Relaxed structures from a DFT study of a Si dangling bond (backed by three Si) near the interface of HfO2 on Si(001)

They can include metastable forms and reference structures, such as a clean host or a free molecule. Learned potentials proposed many of the starting structures, and made any amorphous part.

A periodic cell (H7Hf78O180Si208, charge -1), relaxed in HSE06:
473
Lattice="10.8885 10.8885 0 -10.8885 10.8885 0 -0.3885 -0.5417 31.6355" pbc="T T T"
O 1.303 9.321 0.184
O 1.299 20.211 0.197
O 1.168 4.113 0.306
O 1.16 15.007 0.303
Si -3.276 8.378 0.387
Si 7.614 8.357 0.397
Si 0.153 10.47 0.403
Si 5.351 10.696 0.435
Si -3.514 13.929 0.382
Si 0.146 21.355 0.414
Si -5.55 10.7 0.462
Si 2.387 13.953 0.543
Si 2.4 3.059 0.559
Si -0.026 5.171 0.666
Si 2.374 8.201 0.703
Si -5.038 15.78 0.681
Si 5.82 15.844 0.738
Si -0.075 16.027 0.668
Si 2.351 19.074 0.719
Si 7.427 14.054 0.767
Si 1.226 1.294 1.686
Si -1.587 9.48 1.687
Si 9.305 9.461 1.694
Si 1.218 12.188 1.676
Si -4.367 12.263 1.809
Si -1.73 14.811 1.772
Si -1.597 4.015 1.936
Si 3.975 4.092 1.921
Si 6.669 6.739 1.872
Si -4.208 6.783 1.9
Si -6.992 9.472 1.888
Si 3.913 9.485 1.881
Si 6.518 12.206 1.857
Si 3.953 14.979 1.931
Si 1.127 6.728 1.983
Si 1.093 17.593 1.981
Si -0.172 2.586 3.149
Si 7.998 10.848 3.117
Si -2.918 10.877 3.087
Si -0.234 13.492 3.078
Si -5.629 8.105 3.234
Si -0.285 8.145 3.193
Si 5.273 8.09 3.211
Si -8.359 10.881 3.188
Si 2.533 10.891 3.173
Si -2.851 16.291 3.233
Si -0.288 19.019 3.206
Si 2.58 5.416 3.271
Si -2.854 5.46 3.298
Si -5.692 13.521 3.273
Si 5.197 13.533 3.286
Si 2.562 16.311 3.278
Si 1.179 4 4.528
Si -4.241 9.508 4.51
Si 1.138 9.509 4.509
Si 6.646 9.486 4.515
Si -1.555 12.179 4.512
Si 9.341 12.174 4.538
Si -4.28 14.928 4.545
Si 1.143 14.876 4.491
Si 1.132 20.39 4.516
Si 3.899 6.788 4.617
Si -7.036 12.192 4.625
Si 3.853 12.188 4.625
Si 6.611 14.937 4.568
Si -1.543 17.643 4.619
Si 3.891 17.674 4.623
Si -1.523 6.796 4.653
Si -0.145 5.384 5.92
Si 5.26 5.392 5.935
Si 7.967 8.133 5.924
Si -2.925 8.162 5.935
Si 2.502 8.154 5.907
Si -5.617 10.831 5.909
Si -0.212 10.842 5.904
Si 5.276 10.824 5.906
Si 10.681 10.831 5.922
Si -2.904 13.561 5.885
Si 2.486 13.57 5.929
Si 7.988 13.561 5.899
Si -0.153 16.266 5.906
Si 5.25 16.286 5.947
Si 2.498 19.041 5.916
Si 2.503 2.677 5.953
Si -1.54 14.92 7.247
Si 1.141 1.314 7.283
Si -1.537 4.037 7.255
Si 3.887 4.04 7.298
Si -4.274 6.782 7.277
Si 1.189 6.759 7.293
Si 6.613 6.773 7.275
Si -6.995 9.485 7.261
Si -1.554 9.494 7.298
Si 3.893 9.484 7.26
Si 9.329 9.476 7.295
Si -4.263 12.204 7.269
Si 1.14 12.202 7.273
Si 6.623 12.2 7.272
Si 3.872 14.924 7.291
Si 1.181 17.639 7.287
Si -0.197 2.686 8.639
Si -2.892 5.415 8.598
Si -5.652 8.121 8.633
Si -0.193 8.117 8.644
Si 5.238 8.118 8.63
Si -8.354 10.85 8.608
Si 2.533 10.851 8.603
Si -5.626 13.56 8.641
Si -0.197 13.575 8.632
Si 5.254 13.558 8.636
Si -2.89 16.299 8.596
Si -0.195 18.998 8.645
Si 2.544 5.405 8.672
Si 7.972 10.843 8.657
Si -2.916 10.852 8.66
Si 2.538 16.292 8.671
Si -1.547 1.334 9.997
Si 1.164 4.032 10.016
Si -4.252 4.068 9.951
Si -1.549 6.744 10.002
Si -6.973 6.761 10.021
Si 3.918 6.763 10.023
Si -9.694 9.485 9.968
Si -4.303 9.479 10.001
Si 1.196 9.489 9.969
Si 6.583 9.476 10.001
Si -7.015 12.197 9.988
Si -1.544 12.227 9.999
Si 3.87 12.195 9.987
Si 1.161 14.918 10.015
Si -4.246 14.956 9.956
Si -1.551 17.628 10.002
Si -0.148 -0.024 11.319
Si -2.891 2.738 11.325
Si -8.343 8.139 11.349
Si -2.956 8.079 11.338
Si 2.547 8.141 11.349
Si 7.932 8.077 11.339
Si -0.148 10.867 11.32
Si -2.887 13.629 11.329
Si 2.529 2.662 11.373
Si -5.6 5.383 11.359
Si -0.181 5.4 11.386
Si 5.292 5.383 11.361
Si -5.675 10.842 11.363
Si 5.212 10.841 11.361
Si 2.527 13.55 11.372
Si -0.182 16.286 11.387
Si -1.548 9.48 12.568
Si 9.34 9.478 12.568
Si -4.319 12.304 12.606
Si 6.568 12.303 12.605
Si 3.923 4.016 12.699
Si 1.228 6.758 12.703
Si 3.922 14.904 12.698
Si 1.227 17.645 12.704
Si 1.18 1.31 12.769
Si -1.54 4.048 12.769
Si -4.276 6.719 12.781
Si 6.614 6.719 12.783
Si -7.02 9.475 12.768
Si 3.868 9.475 12.769
Si 1.18 12.199 12.771
Si -1.538 14.937 12.774
Si -2.913 10.921 13.79
Si 7.976 10.921 13.789
Si -0.209 8.138 13.938
Si -0.209 19.025 13.938
Si -0.14 2.715 14.143
Si 2.633 5.399 14.068
Si -5.678 8.076 14.118
Si 5.21 8.075 14.119
Si -5.628 13.574 14.109
Si -0.139 13.604 14.146
Si 5.259 13.574 14.108
Si 2.632 16.286 14.069
Si -2.902 5.365 14.183
Si -8.358 10.848 14.172
Si 2.53 10.848 14.173
Si -2.902 16.254 14.186
Si -4.222 9.585 15.135
Si 6.667 9.586 15.134
Si -1.655 1.309 15.278
Si -1.654 12.198 15.279
Si -1.432 6.763 15.389
Si -9.781 9.41 15.407
Si 1.106 9.411 15.408
Si -1.432 17.651 15.392
Si 1.295 4.085 15.487
Si -6.935 12.184 15.534
Si 3.953 12.185 15.534
Si 1.295 14.973 15.491
Si -4.308 4.021 15.574
Si -6.976 6.707 15.601
Si 3.913 6.707 15.603
Si -4.308 14.909 15.576
Si -2.782 8.346 16.421
Si 8.106 8.347 16.421
Si 10.319 10.594 16.549
Si 1.977 7.604 16.623
Si -0.571 10.594 16.552
Si 1.978 18.494 16.625
Si 0.323 5.855 16.694
Si -5.345 10.872 16.732
Si 5.542 10.873 16.729
Si -3.217 13.178 16.748
Si 7.671 13.178 16.747
Si 0.324 16.745 16.698
Si 2.901 2.957 16.859
Si 2.901 13.845 16.861
Si 5.131 5.197 17.087
Si 5.13 16.086 17.085
O -1.72 9.486 17.189
O 9.169 9.486 17.188
O -3.908 7.658 17.324
O 6.981 7.661 17.326
O -4.261 11.999 17.288
O 6.626 11.999 17.287
O 4.019 4.01 17.53
O 4.019 14.899 17.529
H -2.522 2.83 17.939
H -2.521 13.719 17.94
O -0.295 0.407 18.012
H 2.19 8.029 18.025
O -5.888 9.907 17.956
O 4.998 9.908 17.953
O -0.298 11.298 18.014
H 2.194 18.919 18.026
O 2.324 2.303 18.234
O -0.035 5.41 18.202
O 2.327 13.193 18.238
O -0.032 16.3 18.207
O -5.175 5.756 18.508
O 5.716 5.755 18.509
Hf -4.909 8.003 19.03
Hf 5.981 8.002 19.034
Hf -1.659 10.234 19.31
Hf 9.233 10.232 19.308
O -3.165 8.979 19.407
O 7.729 8.976 19.41
Hf 1.005 1.403 19.453
O -9.199 10.308 19.547
O 1.686 10.306 19.54
Hf 1.005 12.291 19.454
O -6.97 7.913 19.583
O 3.917 7.907 19.578
Hf -7.191 10.022 19.72
Hf 3.692 10.016 19.711
O -0.309 2.841 19.78
O -0.305 13.73 19.783
O -2.301 6.146 19.861
O -2.796 11.789 19.893
O 8.091 11.785 19.889
O -6.54 11.971 19.942
O 4.344 11.967 19.945
O -2.295 17.034 19.867
Hf -0.765 4.86 19.963
Hf -0.758 15.748 19.97
O -4.899 13.91 20.065
O 5.984 13.911 20.058
Hf -6.929 14.074 20.243
Hf 3.956 14.074 20.242
O -0.776 8.758 20.318
O -0.771 19.646 20.319
O 2.504 4.583 20.492
Hf -4.045 4.959 20.465
O 2.501 15.469 20.498
Hf -4.04 15.846 20.47
O -5.382 9.748 20.629
O 5.504 9.74 20.618
O -2.369 3.779 20.659
O -4.364 7.119 20.727
O 6.529 7.119 20.73
O -2.363 14.668 20.666
O -0.391 0.386 20.771
O -0.389 11.274 20.773
Hf -4.629 11.797 20.796
Hf 6.257 11.791 20.789
O 2.103 2 21.052
O 4.834 5.069 21.07
Hf 3.355 6.632 21.146
O 2.105 12.886 21.054
O 4.831 15.962 21.071
Hf -2.509 7.858 21.175
Hf 3.361 17.532 21.156
Hf -2.501 18.743 21.176
Hf -1.664 2.012 21.383
Hf -1.66 12.901 21.389
O 0.354 5.291 21.539
Hf -10.018 9.599 21.483
Hf 0.868 9.593 21.48
O 0.358 16.183 21.548
O 1.536 7.659 21.578
O -7.926 10.091 21.639
O 2.958 10.085 21.631
O 1.538 18.554 21.586
O -3.242 9.899 21.89
O 7.635 9.902 21.893
O -3.55 12.822 22.21
O 7.331 12.826 22.202
Hf 1.671 3.83 22.287
O -6.445 7.697 22.342
O 4.441 7.685 22.33
O -6.84 13.789 22.258
O 4.053 13.792 22.258
Hf 1.677 14.724 22.295
O -1.732 6.379 22.427
O -1.728 17.268 22.433
O -3.97 4.954 22.51
O -3.967 15.842 22.511
O -0.212 2.837 22.555
O 5.25 11.37 22.647
O -0.203 13.727 22.558
O -5.638 11.373 22.657
Hf 3.202 11.765 22.748
Hf -5.172 9.147 22.784
Hf 5.715 9.13 22.768
Hf -7.688 11.767 22.765
O 3.052 5.456 22.941
O -0.665 8.76 22.867
O 3.053 16.355 22.944
O -0.672 19.654 22.867
Hf 0.179 6.786 23.004
Hf 0.181 17.68 23.011
O -3.456 7.978 23.244
O 7.434 7.977 23.243
Hf -5.857 15.44 23.243
Hf 5.028 15.45 23.241
O -9.776 10.685 23.255
O 1.109 10.679 23.254
O -1.621 11.665 23.402
O 9.258 11.662 23.398
O 2.046 2.288 23.677
Hf -2.245 9.773 23.723
Hf 8.636 9.771 23.722
O 2.057 13.17 23.678
Hf -3.025 6.028 24.032
Hf -3.021 16.912 24.037
Hf 0.225 1.504 24.094
O 0.883 5.064 24.064
Hf -4.088 12.392 24.128
Hf 0.233 12.393 24.099
Hf 6.787 12.395 24.115
O 0.89 15.961 24.072
O 1.657 7.749 24.345
O -4.169 10.374 24.415
O 6.696 10.375 24.425
O -4.923 14.135 24.408
O 5.967 14.146 24.419
O 1.659 18.652 24.355
O -5.124 6.019 24.525
O 5.771 6.004 24.529
O 3.334 10.646 24.491
O -7.558 10.676 24.521
O -0.931 6.668 24.845
O -5.889 8.635 24.785
O 5.005 8.603 24.764
O -0.927 17.563 24.851
Hf 2.632 6.012 24.959
Hf 2.635 16.922 24.97
O 3.697 4.278 25.111
O 3.693 15.176 25.098
O -2.318 4.438 25.236
O -2.306 15.329 25.241
Hf -9.202 9.608 25.291
Hf 1.685 9.598 25.268
O 0.271 2.881 25.548
O 5.151 12.231 25.614
O 0.28 13.774 25.551
O -2.004 9.632 25.713
O 8.877 9.633 25.712
O -5.714 12.233 25.656
Hf -0.347 4.824 25.781
O -3.201 7.072 25.844
O -10.142 11.316 25.793
O 0.768 11.317 25.793
O -2.873 12.424 25.783
O 8.005 12.422 25.772
Hf -0.333 15.723 25.791
O -3.204 17.959 25.847
Hf 4.807 10.281 25.907
Hf -6.105 10.3 25.968
Hf -5.174 7.286 26.11
Hf 5.708 7.265 26.115
Hf -6.463 13.911 26.43
Hf 4.423 13.915 26.396
O -7.192 6.875 26.493
O 3.681 6.865 26.484
O 1.438 5.685 26.559
Hf -1.441 7.795 26.577
O 1.451 16.6 26.569
Hf -1.444 18.685 26.581
O 0.378 8.739 26.721
O 0.369 19.637 26.735
O -7.829 9.544 26.815
O 3.076 9.518 26.785
Hf -3.045 3.297 26.881
O -4.903 4.187 26.918
Hf -3.035 14.192 26.894
O -4.895 15.072 26.919
O -4.636 9.203 27.071
O 6.243 9.195 27.062
Hf -2.835 10.759 27.343
Hf 8.054 10.759 27.337
O 2.56 13.609 27.344
Hf 0.52 1.846 27.37
O 2.55 2.702 27.354
O -1.067 3.413 27.371
Hf 0.529 12.74 27.369
O -1.054 14.309 27.375
O -0.958 6.014 27.522
O -0.956 16.911 27.522
O -1.031 0.521 27.871
O -1.019 11.409 27.864
O -6.325 11.199 28.021
O 4.538 11.205 27.955
O 7.146 12.588 28.046
O -4.735 6.741 28.12
Hf 2.389 6.678 28.13
O 6.139 6.73 28.123
O -3.709 12.592 28.066
O -1.927 8.928 28.214
O 8.941 8.927 28.219
Hf 2.422 17.615 28.157
O 3.719 5.268 28.63
O -9.424 11.138 28.564
O 1.477 11.131 28.556
Hf -0.029 9.745 28.694
O 3.739 16.189 28.676
Hf -0.025 20.63 28.706
O -3.023 4.329 28.756
Hf 3.151 9.945 28.812
O -6.104 13.831 28.78
O 4.777 13.839 28.781
O -3.016 15.241 28.751
Hf -4.99 4.895 28.902
Hf -7.72 10.003 28.877
Hf -4.992 15.771 28.92
Hf -0.739 4.649 29.034
O -9.229 8.503 29.019
O 1.669 8.48 28.992
Hf -0.728 15.553 29.038
O 0.578 3.001 29.09
O 0.592 13.899 29.088
Hf 2.559 3.621 29.17
O 1.259 5.38 29.201
O -6.561 8.386 29.189
O 4.374 8.424 29.231
Hf -4.571 8.487 29.196
Hf 6.358 8.475 29.191
O -3.914 10.425 29.208
O 6.958 10.434 29.198
Hf 2.561 14.535 29.161
O 1.273 16.289 29.189
Hf 5.676 12.053 29.288
Hf -5.116 12.097 29.383
O -3.435 7.361 30.494
O 7.479 7.36 30.501
O -0.645 10.247 30.517
O 10.234 10.25 30.53
O 4.444 10.848 30.649
O -6.476 10.803 30.655
O -5.507 4.84 30.815
O -8.116 13.317 30.762
O 2.784 13.349 30.759
O -5.59 15.822 30.805
O -1.093 5.115 30.925
H 7.256 13.181 30.922
O -1.073 16.037 30.916
H 2.635 6.986 31.182
H 2.619 17.863 31.198
O -4.841 8.994 31.593
O 6.072 9.002 31.595
